Relaxed structures: Fd-3m NdMg2(111) on F-43m BAs(111)A

4 cells of NdMg2(111) on 12 of BAs(111)A, with [1-10] along [2-1-1]; the film is strained by −4.3% and −4.3% in the plane and +3.5% along its normal. The learned potential PET-MAD placed the film on the substrate, for up to three pairs of terminations. DFT then relaxed up to 6 Å on each side of the interface, with the rest of the substrate held and the rest of the film rigid, and the same atoms of each slab alone.

The interface (96 As, 96 B, 48 Mg and 24 Nd atoms), relaxed in r2SCAN+rVV10:
264
Lattice="10.1409 5.8548 0 -10.1409 5.8548 0 0 0 50.4" pbc="T T F"
B -0.001 1.955 7.418
B -3.381 7.81 7.418
B 3.38 7.81 7.418
As -3.376 3.907 7.886
As 3.384 3.907 7.886
As 0.004 9.762 7.886
As -1.651 0.999 8.167
As 1.657 1.001 8.172
As 0.003 3.866 8.174
As -5.031 6.854 8.167
As -1.723 6.856 8.172
As 1.73 6.854 8.167
As 5.038 6.856 8.172
As -3.378 9.721 8.174
As 3.383 9.721 8.174
B -3.377 2.045 8.769
B 3.383 2.045 8.769
B -4.987 4.835 8.768
B -1.767 4.836 8.769
B 1.773 4.835 8.768
B 4.994 4.836 8.769
B 0.003 7.9 8.769
B -1.607 10.69 8.768
B 1.613 10.69 8.769
B 0.006 1.957 9.171
B -3.374 7.812 9.171
B 3.386 7.812 9.171
As -3.377 1.963 10.9
As 3.384 1.963 10.9
As -5.061 4.877 10.9
As -1.695 4.878 10.901
As 1.699 4.877 10.9
As 5.066 4.878 10.901
As 0.004 7.818 10.9
As -1.681 10.732 10.9
As 1.685 10.733 10.901
As 0.002 1.953 11.11
As -3.379 7.808 11.11
As 3.382 7.808 11.11
B -5.045 2.942 11.647
B -1.713 2.944 11.648
B 1.716 2.942 11.647
B 5.047 2.944 11.648
B -3.379 5.826 11.648
B 3.382 5.826 11.648
B -6.759 5.855 11.602
B 0.001 5.855 11.602
B 6.762 5.855 11.602
B -1.664 8.797 11.647
B 1.667 8.799 11.648
B 0.002 11.681 11.648
As 0 0 13.705
As -5.07 2.927 13.705
As -1.69 2.927 13.705
As 1.69 2.927 13.705
As 5.07 2.927 13.705
As -6.761 5.855 13.705
As -3.38 5.855 13.705
As 0 5.855 13.705
As 3.38 5.855 13.705
As 6.761 5.855 13.705
As -1.69 8.782 13.705
As 1.69 8.782 13.705
B -1.69 0.976 14.395
B 1.69 0.976 14.395
B -6.761 3.903 14.395
B -3.38 3.903 14.395
B 0 3.903 14.395
B 3.38 3.903 14.395
B 6.761 3.903 14.395
B -5.07 6.831 14.395
B -1.69 6.831 14.395
B 1.69 6.831 14.395
B 5.07 6.831 14.395
B 0 9.758 14.395
As -1.69 0.976 16.465
As 1.69 0.976 16.465
As -6.761 3.903 16.465
As -3.38 3.903 16.465
As 0 3.903 16.465
As 3.38 3.903 16.465
As 6.761 3.903 16.465
As -5.07 6.831 16.465
As -1.69 6.831 16.465
As 1.69 6.831 16.465
As 5.07 6.831 16.465
As 0 9.758 16.465
B -3.38 1.952 17.155
B 0 1.952 17.155
B 3.38 1.952 17.155
B -8.451 4.879 17.155
B -5.07 4.879 17.155
B -1.69 4.879 17.155
B 1.69 4.879 17.155
B 5.07 4.879 17.155
B 8.451 4.879 17.155
B -3.38 7.806 17.155
B 0 7.806 17.155
B 3.38 7.806 17.155
As -3.38 1.952 19.225
As 0 1.952 19.225
As 3.38 1.952 19.225
As -8.451 4.879 19.225
As -5.07 4.879 19.225
As -1.69 4.879 19.225
As 1.69 4.879 19.225
As 5.07 4.879 19.225
As 8.451 4.879 19.225
As -3.38 7.806 19.225
As 0 7.806 19.225
As 3.38 7.806 19.225
B 0 0 19.915
B -5.07 2.927 19.915
B -1.69 2.927 19.915
B 1.69 2.927 19.915
B 5.07 2.927 19.915
B -6.761 5.855 19.915
B -3.38 5.855 19.915
B 0 5.855 19.915
B 3.38 5.855 19.915
B 6.761 5.855 19.915
B -1.69 8.782 19.915
B 1.69 8.782 19.915
As 0 0 21.985
As -5.07 2.927 21.985
As -1.69 2.927 21.985
As 1.69 2.927 21.985
As 5.07 2.927 21.985
As -6.761 5.855 21.985
As -3.38 5.855 21.985
As 0 5.855 21.985
As 3.38 5.855 21.985
As 6.761 5.855 21.985
As -1.69 8.782 21.985
As 1.69 8.782 21.985
B -1.69 0.976 22.675
B 1.69 0.976 22.675
B -6.761 3.903 22.675
B -3.38 3.903 22.675
B 0 3.903 22.675
B 3.38 3.903 22.675
B 6.761 3.903 22.675
B -5.07 6.831 22.675
B -1.69 6.831 22.675
B 1.69 6.831 22.675
B 5.07 6.831 22.675
B 0 9.758 22.675
As 1.681 0.973 24.734
As -3.38 3.913 24.734
As -0.001 3.903 24.746
As -5.064 6.832 24.736
As 1.699 6.823 24.734
As 5.068 6.824 24.735
As -0.003 9.762 24.736
As -1.686 0.972 24.752
As -6.761 3.903 24.757
As 3.381 3.909 24.752
As 6.762 3.904 24.784
As -1.695 6.828 24.751
B -3.39 1.962 25.387
B 0.004 1.956 25.425
B -5.059 4.893 25.421
B -1.689 4.872 25.423
B 1.684 4.88 25.425
B -6.765 7.794 25.388
B 0.014 7.808 25.386
B 3.386 7.789 25.418
B 1.672 10.739 25.422
B 5.067 4.888 25.457
B -3.387 7.799 25.457
B -1.679 10.732 25.458
As 0.013 1.884 27.507
As -5.038 4.92 27.492
As -1.75 4.894 27.504
As 1.739 4.921 27.509
As -6.759 7.797 27.459
As 0.004 7.807 27.457
As 3.402 7.759 27.488
As 6.754 7.807 27.458
As 1.64 10.739 27.493
As 4.97 4.938 27.568
As -3.384 7.692 27.567
As -1.59 10.785 27.569
B -1.637 2.898 28.14
B 5.054 2.935 28.148
B 1.686 2.983 28.143
B -6.753 5.774 28.132
B -0.05 5.819 28.143
B 6.775 5.861 28.144
B -1.69 8.759 28.144
B 1.761 8.827 28.127
B 4.996 8.816 28.13
Nd 1.609 0.929 29.72
Nd -3.378 4.003 29.711
Nd 1.775 6.784 29.715
Nd 6.761 3.903 29.76
Mg 3.388 3.806 29.852
Mg -6.757 3.906 29.884
Mg -1.608 6.884 29.858
Mg 8.36 6.874 29.855
Nd 0.004 3.9 30.098
Nd -5.089 6.804 30.079
Nd 5.057 6.863 30.077
Nd 0.04 9.749 30.065
Mg -0.031 0.973 32.587
Mg -2.555 2.443 32.552
Mg 2.56 2.418 32.557
Mg -5.074 3.941 32.609
Mg 5.067 3.886 32.633
Mg -7.613 5.341 32.606
Mg 2.568 5.338 32.577
Mg -2.515 5.41 32.572
Mg 7.597 5.394 32.626
Mg 0.021 6.853 32.566
Mg -2.503 8.297 32.63
Mg 2.583 8.293 32.602
Nd 0.014 3.909 34.475
Nd 5.083 6.849 34.55
Nd 0.022 9.762 34.547
Nd -5.055 6.832 34.556
Mg -3.356 3.906 35.154
Mg -8.427 6.834 35.154
Mg 1.714 6.834 35.154
Mg -3.356 9.761 35.154
Nd -1.659 0.979 35.716
Nd -6.73 3.907 35.716
Nd 3.411 3.907 35.716
Nd -1.659 6.834 35.716
Mg -4.194 2.44 37.739
Mg 0.872 2.442 37.742
Mg -1.664 3.905 37.736
Mg -9.265 5.368 37.739
Mg -4.198 5.37 37.742
Mg 0.876 5.368 37.739
Mg 5.942 5.37 37.742
Mg -6.735 6.832 37.736
Mg 3.406 6.832 37.736
Mg -4.194 8.295 37.739
Mg 0.872 8.297 37.742
Mg -1.664 9.76 37.736
Nd -1.668 0.978 39.783
Nd -6.738 3.906 39.783
Nd 3.402 3.906 39.783
Nd -1.668 6.833 39.783
Mg 0.025 3.905 40.309
Mg -5.046 6.832 40.309
Mg 5.095 6.832 40.309
Mg 0.025 9.76 40.309
Nd -3.355 3.905 40.899
Nd -8.425 6.832 40.899
Nd 1.715 6.832 40.899
Nd -3.355 9.76 40.899
Mg -0.806 2.447 42.869
Mg 1.702 3.911 42.87
Mg -5.876 5.375 42.869
Mg -0.822 5.353 42.869
Mg 4.265 5.375 42.869
Mg -3.368 6.839 42.87
Mg 6.773 6.839 42.87
Mg -5.893 8.28 42.869
Mg -0.806 8.302 42.869
Mg 4.248 8.28 42.869
Mg 1.702 9.766 42.87
Mg -0.822 11.208 42.869

The strained slab of Fd-3m NdMg2(111) alone (48 Mg and 24 Nd atoms), relaxed in r2SCAN+rVV10:
72
Lattice="10.1409 5.8548 0 -10.1409 5.8548 0 0 0 26.88" pbc="T T F"
Nd -3.364 3.902 6.826
Nd -8.434 6.829 6.826
Nd 1.707 6.829 6.826
Nd -3.364 9.757 6.826
Mg 3.374 3.903 7.161
Mg -1.697 6.83 7.161
Mg 8.444 6.83 7.161
Mg 3.374 9.758 7.161
Nd -0.041 3.904 7.968
Nd -5.112 6.832 7.968
Nd 5.029 6.832 7.968
Nd -0.041 9.759 7.968
Mg -0.003 0.977 9.826
Mg -2.546 2.439 9.821
Mg 2.525 2.441 9.821
Mg -5.074 3.904 9.826
Mg 5.067 3.904 9.826
Mg -7.616 5.367 9.821
Mg -2.546 5.368 9.821
Mg 2.524 5.367 9.821
Mg 7.595 5.368 9.821
Mg -0.003 6.831 9.826
Mg -2.546 8.294 9.821
Mg 2.525 8.296 9.821
Nd 0.018 3.904 11.849
Nd -5.052 6.832 11.849
Nd 5.089 6.832 11.849
Nd 0.018 9.759 11.849
Mg 1.693 0.977 12.394
Mg -3.377 3.905 12.394
Mg 6.763 3.905 12.394
Mg 1.693 6.832 12.394
Nd -1.68 0.978 12.956
Nd -6.751 3.905 12.956
Nd 3.39 3.905 12.956
Nd -1.68 6.833 12.956
Mg -4.215 2.439 14.978
Mg 0.851 2.441 14.982
Mg -1.685 3.904 14.975
Mg -9.286 5.366 14.978
Mg -4.22 5.368 14.982
Mg 0.855 5.366 14.978
Mg 5.921 5.368 14.982
Mg -6.756 6.831 14.975
Mg 3.385 6.831 14.975
Mg -4.215 8.293 14.978
Mg 0.851 8.295 14.982
Mg -1.685 9.758 14.975
Nd -1.689 0.977 17.022
Nd -6.76 3.904 17.022
Nd 3.381 3.904 17.022
Nd -1.689 6.832 17.022
Mg 0.003 3.904 17.548
Mg -5.067 6.831 17.548
Mg 5.074 6.831 17.548
Mg 0.003 9.758 17.548
Nd -3.376 3.904 18.139
Nd -8.447 6.831 18.139
Nd 1.694 6.831 18.139
Nd -3.376 9.758 18.139
Mg -0.827 2.446 20.109
Mg 1.681 3.91 20.11
Mg -5.897 5.373 20.109
Mg -0.843 5.352 20.109
Mg 4.243 5.373 20.109
Mg -3.389 6.837 20.11
Mg 6.751 6.837 20.11
Mg -5.914 8.279 20.109
Mg -0.827 8.3 20.109
Mg 4.227 8.279 20.109
Mg 1.681 9.765 20.11
Mg -0.844 11.206 20.109

The interface (96 As, 96 B, 48 Mg and 24 Nd atoms), relaxed in r2SCAN+rVV10:
264
Lattice="10.1409 5.8548 0 -10.1409 5.8548 0 0 0 50.4" pbc="T T F"
As -1.716 1.001 7.018
As -3.377 3.866 7.018
As 3.383 3.866 7.018
As -8.412 6.844 7.018
As -1.651 6.844 7.018
As 5.11 6.844 7.018
As -5.096 6.856 7.018
As 1.665 6.856 7.018
As 0.003 9.721 7.018
B -3.379 1.95 8.008
B -6.759 7.805 8.008
B 0.002 7.805 8.008
B 0.006 1.071 8.189
B -9.21 5.318 8.192
B -4.308 5.317 8.19
B -2.45 5.318 8.192
B 2.452 5.317 8.19
B 4.311 5.318 8.192
B -3.374 6.926 8.189
B 3.386 6.926 8.189
B -0.928 11.172 8.19
As 0.001 1.909 10.078
As 3.379 1.951 10.051
As -8.487 4.903 10.078
As -5.032 4.901 10.078
As -1.727 4.903 10.078
As 1.728 4.901 10.078
As 5.034 4.903 10.078
As 8.489 4.901 10.078
As -3.379 7.764 10.078
As -0.001 7.806 10.051
As 3.381 7.764 10.078
As 6.76 7.806 10.051
B -1.696 2.924 10.736
B 1.695 2.923 10.737
B 5.065 2.924 10.736
B -6.761 5.858 10.736
B 0 5.858 10.736
B 6.76 5.858 10.736
B -1.685 8.778 10.737
B 1.685 8.778 10.736
B 5.075 8.778 10.737
B 0 0 10.89
B -3.38 5.855 10.89
B 3.38 5.855 10.89
As 0 0 12.851
As -5.07 2.927 12.851
As -1.69 2.927 12.851
As 1.69 2.927 12.851
As 5.07 2.927 12.851
As -6.761 5.855 12.851
As -3.38 5.855 12.851
As 0 5.855 12.851
As 3.38 5.855 12.851
As 6.761 5.855 12.851
As -1.69 8.782 12.851
As 1.69 8.782 12.851
B -1.69 0.976 13.541
B 1.69 0.976 13.541
B -6.761 3.903 13.541
B -3.38 3.903 13.541
B 0 3.903 13.541
B 3.38 3.903 13.541
B 6.761 3.903 13.541
B -5.07 6.831 13.541
B -1.69 6.831 13.541
B 1.69 6.831 13.541
B 5.07 6.831 13.541
B 0 9.758 13.541
As -1.69 0.976 15.611
As 1.69 0.976 15.611
As -6.761 3.903 15.611
As -3.38 3.903 15.611
As 0 3.903 15.611
As 3.38 3.903 15.611
As 6.761 3.903 15.611
As -5.07 6.831 15.611
As -1.69 6.831 15.611
As 1.69 6.831 15.611
As 5.07 6.831 15.611
As 0 9.758 15.611
B -3.38 1.952 16.301
B 0 1.952 16.301
B 3.38 1.952 16.301
B -8.451 4.879 16.301
B -5.07 4.879 16.301
B -1.69 4.879 16.301
B 1.69 4.879 16.301
B 5.07 4.879 16.301
B 8.451 4.879 16.301
B -3.38 7.806 16.301
B 0 7.806 16.301
B 3.38 7.806 16.301
As -3.38 1.952 18.371
As 0 1.952 18.371
As 3.38 1.952 18.371
As -8.451 4.879 18.371
As -5.07 4.879 18.371
As -1.69 4.879 18.371
As 1.69 4.879 18.371
As 5.07 4.879 18.371
As 8.451 4.879 18.371
As -3.38 7.806 18.371
As 0 7.806 18.371
As 3.38 7.806 18.371
B 0 0 19.061
B -5.07 2.927 19.061
B -1.69 2.927 19.061
B 1.69 2.927 19.061
B 5.07 2.927 19.061
B -6.761 5.855 19.061
B -3.38 5.855 19.061
B 0 5.855 19.061
B 3.38 5.855 19.061
B 6.761 5.855 19.061
B -1.69 8.782 19.061
B 1.69 8.782 19.061
As 0 0 21.131
As -5.07 2.927 21.131
As -1.69 2.927 21.131
As 1.69 2.927 21.131
As 5.07 2.927 21.131
As -6.761 5.855 21.131
As -3.38 5.855 21.131
As 0 5.855 21.131
As 3.38 5.855 21.131
As 6.761 5.855 21.131
As -1.69 8.782 21.131
As 1.69 8.782 21.131
B -1.69 0.976 21.821
B 1.69 0.976 21.821
B -6.761 3.903 21.821
B -3.38 3.903 21.821
B 0 3.903 21.821
B 3.38 3.903 21.821
B 6.761 3.903 21.821
B -5.07 6.831 21.821
B -1.69 6.831 21.821
B 1.69 6.831 21.821
B 5.07 6.831 21.821
B 0 9.758 21.821
As -1.688 0.98 23.908
As 1.678 0.976 23.891
As -6.75 3.901 23.884
As -3.379 3.915 23.905
As -0.001 3.89 23.925
As 3.381 3.907 23.885
As -5.081 6.832 23.875
As -1.692 6.82 23.889
As 1.691 6.833 23.903
As 5.07 6.831 23.901
As -3.366 9.762 23.861
As -0.002 9.754 23.893
B 3.364 1.956 24.538
B 5.092 4.866 24.543
B -3.387 7.818 24.511
B 1.702 10.723 24.548
B -0.004 1.934 24.642
B -3.381 1.965 24.578
B -5.077 4.888 24.586
B -1.684 4.874 24.609
B 1.695 4.883 24.596
B 8.451 4.882 24.57
B -0.011 7.798 24.572
B 3.38 7.814 24.58
As -3.389 7.794 26.548
As 3.323 1.978 26.591
As 5.1 4.856 26.605
As 8.45 4.879 26.646
As 1.68 10.738 26.607
As -3.372 1.966 26.675
As -5.065 4.905 26.678
As -1.677 4.875 26.706
As 1.684 4.88 26.699
As -0.011 7.786 26.672
As 3.379 7.821 26.662
As -0.014 1.949 26.787
B -6.783 5.933 27.323
B -3.374 5.902 27.32
B 3.472 5.874 27.337
B -5.129 8.727 27.287
B -1.718 8.77 27.321
B -5.093 2.961 27.401
B 6.786 5.868 27.375
B 1.661 8.755 27.355
B 0.003 11.623 27.4
B -1.689 2.941 27.534
B 1.701 2.911 27.476
B -0.005 5.852 27.513
Nd -7.045 4.156 29.145
Nd -3.528 9.519 29.086
As 4.235 6.025 29.279
Mg -6.134 7.467 29.282
As -3.389 6.33 29.362
As 0.142 10.867 29.39
Nd 6.463 7.849 29.537
Mg -1.462 4.588 29.594
Nd 1.819 4.756 29.56
Nd -0.384 7.908 29.632
Nd 0.48 1.848 29.961
Mg 8.28 5.547 30.835
Mg 2.92 7.521 30.91
Nd -4.68 4.923 31.48
Nd 4.928 4.854 31.783
Mg 0.132 4.997 32.42
Mg -7.495 6.286 32.608
Mg -2.138 3.155 32.68
Mg -2.407 9.168 32.833
Mg 2.374 3.262 32.981
Mg 0.116 10.709 32.975
Mg -4.994 7.749 33.144
Mg 5.183 7.827 33.075
Mg 2.67 9.294 33.096
Mg -2.302 6.284 33.155
Mg 7.61 6.226 33.358
Mg 2.544 6.293 33.374
Nd 0.129 1.82 35.013
Nd -4.919 4.847 35.014
Nd 0.079 7.802 35.041
Nd 5.14 4.764 35.115
Mg 1.789 4.814 35.589
Mg -3.281 7.741 35.589
Mg 6.86 7.741 35.589
Mg 1.789 10.669 35.589
Nd -1.584 4.814 36.151
Nd -6.654 7.742 36.151
Nd 3.486 7.742 36.151
Nd -1.584 10.669 36.151
Mg -1.589 1.885 38.171
Mg -4.123 3.35 38.177
Mg 0.951 3.348 38.173
Mg -6.66 4.813 38.171
Mg 3.481 4.813 38.171
Mg -9.194 6.277 38.177
Mg -4.119 6.275 38.173
Mg 0.947 6.277 38.177
Mg 6.022 6.275 38.173
Mg -1.589 7.74 38.171
Mg -4.123 9.205 38.177
Mg 0.951 9.203 38.173
Nd -1.593 4.813 40.217
Nd -6.663 7.741 40.217
Nd 3.478 7.741 40.217
Nd -1.593 10.668 40.217
Mg 0.1 1.885 40.743
Mg -4.971 4.813 40.743
Mg 5.17 4.813 40.743
Mg 0.1 7.74 40.743
Nd 1.79 4.813 41.334
Nd -3.28 7.74 41.334
Nd 6.861 7.74 41.334
Nd 1.79 10.668 41.334
Mg -0.731 0.427 43.304
Mg 1.777 1.891 43.305
Mg -0.747 3.333 43.304
Mg -5.801 3.355 43.304
Mg 4.34 3.355 43.304
Mg -3.293 4.819 43.305
Mg 6.848 4.819 43.305
Mg -5.818 6.261 43.304
Mg -0.731 6.282 43.304
Mg 4.323 6.261 43.304
Mg 1.777 7.746 43.305
Mg -0.747 9.188 43.304

The interface (96 As, 96 B, 48 Mg and 24 Nd atoms), relaxed in r2SCAN+rVV10:
264
Lattice="10.1409 5.8548 0 -10.1409 5.8548 0 0 0 50.4" pbc="T T F"
As -1.716 1.001 7.156
As -3.377 3.866 7.157
As 3.383 3.866 7.157
As -8.412 6.844 7.156
As -1.651 6.844 7.156
As 5.11 6.844 7.156
As -5.096 6.856 7.156
As 1.665 6.856 7.156
As 0.003 9.721 7.157
B -3.379 1.95 8.146
B -6.759 7.805 8.146
B 0.002 7.805 8.146
B 0.006 1.071 8.327
B -9.21 5.318 8.33
B -4.308 5.317 8.328
B -2.45 5.318 8.33
B 2.452 5.317 8.328
B 4.311 5.318 8.33
B -3.374 6.926 8.327
B 3.386 6.926 8.327
B -0.928 11.172 8.328
As 0.001 1.909 10.216
As 3.379 1.951 10.19
As -8.487 4.903 10.216
As -5.032 4.901 10.216
As -1.727 4.903 10.216
As 1.728 4.901 10.216
As 5.034 4.903 10.216
As 8.489 4.901 10.216
As -3.379 7.764 10.216
As -0.001 7.806 10.19
As 3.381 7.764 10.216
As 6.76 7.806 10.19
B -1.696 2.924 10.874
B 1.695 2.923 10.875
B 5.065 2.924 10.874
B -6.761 5.858 10.874
B 0 5.858 10.874
B 6.76 5.858 10.874
B -1.685 8.778 10.875
B 1.685 8.778 10.874
B 5.075 8.778 10.875
B 0 0 11.029
B -3.38 5.855 11.029
B 3.38 5.855 11.029
As 0 0 12.99
As -5.07 2.927 12.99
As -1.69 2.927 12.99
As 1.69 2.927 12.99
As 5.07 2.927 12.99
As -6.761 5.855 12.99
As -3.38 5.855 12.99
As 0 5.855 12.99
As 3.38 5.855 12.99
As 6.761 5.855 12.99
As -1.69 8.782 12.99
As 1.69 8.782 12.99
B -1.69 0.976 13.68
B 1.69 0.976 13.68
B -6.761 3.903 13.68
B -3.38 3.903 13.68
B 0 3.903 13.68
B 3.38 3.903 13.68
B 6.761 3.903 13.68
B -5.07 6.831 13.68
B -1.69 6.831 13.68
B 1.69 6.831 13.68
B 5.07 6.831 13.68
B 0 9.758 13.68
As -1.69 0.976 15.75
As 1.69 0.976 15.75
As -6.761 3.903 15.75
As -3.38 3.903 15.75
As 0 3.903 15.75
As 3.38 3.903 15.75
As 6.761 3.903 15.75
As -5.07 6.831 15.75
As -1.69 6.831 15.75
As 1.69 6.831 15.75
As 5.07 6.831 15.75
As 0 9.758 15.75
B -3.38 1.952 16.44
B 0 1.952 16.44
B 3.38 1.952 16.44
B -8.451 4.879 16.44
B -5.07 4.879 16.44
B -1.69 4.879 16.44
B 1.69 4.879 16.44
B 5.07 4.879 16.44
B 8.451 4.879 16.44
B -3.38 7.806 16.44
B 0 7.806 16.44
B 3.38 7.806 16.44
As -3.38 1.952 18.51
As 0 1.952 18.51
As 3.38 1.952 18.51
As -8.451 4.879 18.51
As -5.07 4.879 18.51
As -1.69 4.879 18.51
As 1.69 4.879 18.51
As 5.07 4.879 18.51
As 8.451 4.879 18.51
As -3.38 7.806 18.51
As 0 7.806 18.51
As 3.38 7.806 18.51
B 0 0 19.2
B -5.07 2.927 19.2
B -1.69 2.927 19.2
B 1.69 2.927 19.2
B 5.07 2.927 19.2
B -6.761 5.855 19.2
B -3.38 5.855 19.2
B 0 5.855 19.2
B 3.38 5.855 19.2
B 6.761 5.855 19.2
B -1.69 8.782 19.2
B 1.69 8.782 19.2
As 0 0 21.27
As -5.07 2.927 21.27
As -1.69 2.927 21.27
As 1.69 2.927 21.27
As 5.07 2.927 21.27
As -6.761 5.855 21.27
As -3.38 5.855 21.27
As 0 5.855 21.27
As 3.38 5.855 21.27
As 6.761 5.855 21.27
As -1.69 8.782 21.27
As 1.69 8.782 21.27
B -1.69 0.976 21.96
B 1.69 0.976 21.96
B -6.761 3.903 21.96
B -3.38 3.903 21.96
B 0 3.903 21.96
B 3.38 3.903 21.96
B 6.761 3.903 21.96
B -5.07 6.831 21.96
B -1.69 6.831 21.96
B 1.69 6.831 21.96
B 5.07 6.831 21.96
B 0 9.758 21.96
As 1.69 0.981 24.011
As -6.75 3.9 24.034
As -3.386 3.908 24.036
As 0.002 3.91 24.023
As 3.383 3.908 24.031
As -5.064 6.829 24.035
As -1.693 6.829 24.03
As 1.697 6.832 24.026
As 5.069 6.829 24.041
As 8.444 6.825 24.021
As -0.004 9.764 24.023
As 6.754 3.906 24.052
B -0.006 1.948 24.668
B -3.377 1.95 24.698
B 3.378 1.952 24.686
B -8.449 4.885 24.676
B -5.071 4.888 24.74
B -1.691 4.882 24.706
B 1.694 4.881 24.709
B 5.062 4.878 24.746
B 8.451 4.881 24.73
B -3.381 7.802 24.729
B 0.003 7.81 24.68
B 3.384 7.808 24.731
As -0.006 1.946 26.73
As -8.444 4.891 26.739
As 0.05 7.841 26.741
As -1.651 4.847 26.786
As -5.072 4.868 26.841
As 1.698 4.863 26.789
As 8.436 4.891 26.833
As -6.759 7.799 26.761
As -3.404 7.818 26.834
As 3.402 7.822 26.821
As 6.765 7.771 26.777
As 5.07 4.859 26.862
B -0.001 0.018 27.498
B -5.02 2.92 27.534
B -1.668 2.906 27.459
B 1.64 2.926 27.474
B -3.353 5.821 27.524
B 0.053 5.854 27.468
B 3.363 5.857 27.497
B 6.759 5.851 27.526
B -1.677 8.802 27.475
B 1.705 8.809 27.521
B 5.029 2.908 27.571
B -6.773 5.87 27.563
Mg -1.369 6.993 28.844
Mg 2.798 2.065 29.319
Mg -3.136 3.04 29.303
Mg 1.999 10.494 29.305
Mg -0.201 2.588 29.396
As 3.281 5.947 29.647
As -0.1 0.063 29.697
Mg 4.265 8.382 29.724
Mg 0.775 5.167 29.764
Mg 5.928 5.643 29.768
As -3.301 5.733 29.759
Mg 1.261 7.946 29.781
Mg -1.719 9.741 29.771
Mg -5.764 5.568 29.877
Mg -4.381 8.353 29.875
Nd 3.302 4.01 31.949
Nd 8.269 6.765 31.936
Nd -1.78 6.958 32.049
Mg -0.148 3.876 32.341
Mg 4.993 6.905 32.402
Mg -0.08 9.736 32.352
Nd 3.171 9.744 32.396
Nd -8.492 6.768 32.464
Mg -5.214 6.951 32.468
Nd -3.652 3.985 32.567
Nd 1.626 6.853 32.878
Nd 6.682 3.945 32.984
Mg -0.934 2.476 35.008
Mg 4.132 2.478 35.011
Mg 1.595 3.941 35.005
Mg -6.005 5.403 35.008
Mg -0.939 5.405 35.011
Mg 4.136 5.403 35.008
Mg 9.202 5.405 35.011
Mg -3.475 6.868 35.005
Mg 6.666 6.868 35.005
Mg -0.934 8.331 35.008
Mg 4.132 8.332 35.011
Mg 1.595 9.795 35.005
Nd 1.595 1.012 37.027
Nd -3.476 3.939 37.027
Nd 6.665 3.939 37.027
Nd 1.595 6.866 37.027
Mg 3.284 3.942 37.593
Mg -1.787 6.869 37.593
Mg 8.354 6.869 37.593
Mg 3.284 9.797 37.593
Nd -0.09 3.942 38.155
Nd -5.16 6.87 38.155
Nd 4.981 6.87 38.155
Nd -0.09 9.797 38.155
Mg -0.091 1.012 40.185
Mg -2.626 2.474 40.194
Mg 2.448 2.474 40.186
Mg -5.162 3.939 40.185
Mg 4.979 3.939 40.185
Mg -7.696 5.401 40.194
Mg -2.623 5.401 40.186
Mg 2.445 5.401 40.194
Mg 7.518 5.401 40.186
Mg -0.091 6.867 40.185
Mg -2.626 8.329 40.194
Mg 2.448 8.329 40.186
Nd -0.09 3.94 42.17
Nd -5.16 6.868 42.17
Nd 4.98 6.868 42.17
Nd -0.09 9.795 42.17
Mg 1.595 1.011 42.864
Mg -3.475 3.938 42.864
Mg 6.666 3.938 42.864
Mg 1.595 6.866 42.864
Nd 3.288 3.932 43.214
Nd -1.782 6.86 43.214
Nd 8.359 6.86 43.214
Nd 3.288 9.787 43.214

The strained slab of Fd-3m NdMg2(111) alone (48 Mg and 24 Nd atoms), relaxed in r2SCAN+rVV10:
72
Lattice="10.1409 5.8548 0 -10.1409 5.8548 0 0 0 26.88" pbc="T T F"
Mg 0.706 2.458 6.792
Mg -1.801 3.909 6.788
Mg -4.365 5.385 6.792
Mg 0.707 5.356 6.791
Mg 5.776 5.385 6.792
Mg -6.872 6.836 6.788
Mg 3.269 6.836 6.788
Mg -4.363 8.283 6.791
Mg 0.706 8.313 6.792
Mg 5.777 8.283 6.791
Mg -1.801 9.763 6.788
Mg 0.707 11.21 6.791
Nd 3.25 3.909 8.818
Nd -1.82 6.836 8.818
Nd 8.321 6.836 8.818
Nd 3.25 9.764 8.818
Mg -0.127 3.909 9.346
Mg -5.197 6.837 9.346
Mg 4.944 6.837 9.346
Mg -0.127 9.764 9.346
Nd 1.573 0.981 9.836
Nd -3.497 3.909 9.836
Nd 6.644 3.909 9.836
Nd 1.573 6.836 9.836
Mg -0.953 2.445 11.903
Mg 4.114 2.447 11.906
Mg 1.577 3.91 11.9
Mg -6.023 5.373 11.903
Mg -0.957 5.375 11.906
Mg 4.118 5.373 11.903
Mg 9.184 5.375 11.906
Mg -3.493 6.837 11.9
Mg 6.648 6.837 11.9
Mg -0.953 8.3 11.903
Mg 4.114 8.302 11.906
Mg 1.577 9.765 11.9
Nd 1.577 0.981 13.922
Nd -3.494 3.908 13.922
Nd 6.647 3.908 13.922
Nd 1.576 6.836 13.922
Mg 3.266 3.911 14.488
Mg -1.805 6.839 14.488
Mg 8.336 6.839 14.488
Mg 3.266 9.766 14.488
Nd -0.108 3.912 15.05
Nd -5.178 6.839 15.05
Nd 4.963 6.839 15.05
Nd -0.108 9.767 15.05
Mg -0.11 0.981 17.079
Mg -2.644 2.443 17.089
Mg 2.43 2.443 17.081
Mg -5.18 3.909 17.079
Mg 4.961 3.909 17.079
Mg -7.715 5.37 17.089
Mg -2.641 5.371 17.081
Mg 2.426 5.37 17.089
Mg 7.5 5.371 17.081
Mg -0.11 6.836 17.079
Mg -2.644 8.298 17.089
Mg 2.43 8.298 17.081
Nd -0.108 3.91 19.065
Nd -5.179 6.837 19.065
Nd 4.962 6.837 19.065
Nd -0.108 9.764 19.065
Mg 1.577 0.98 19.759
Mg -3.493 3.908 19.759
Mg 6.648 3.908 19.759
Mg 1.577 6.835 19.759
Nd 3.27 3.901 20.109
Nd -1.8 6.829 20.109
Nd 8.341 6.829 20.109
Nd 3.27 9.756 20.109
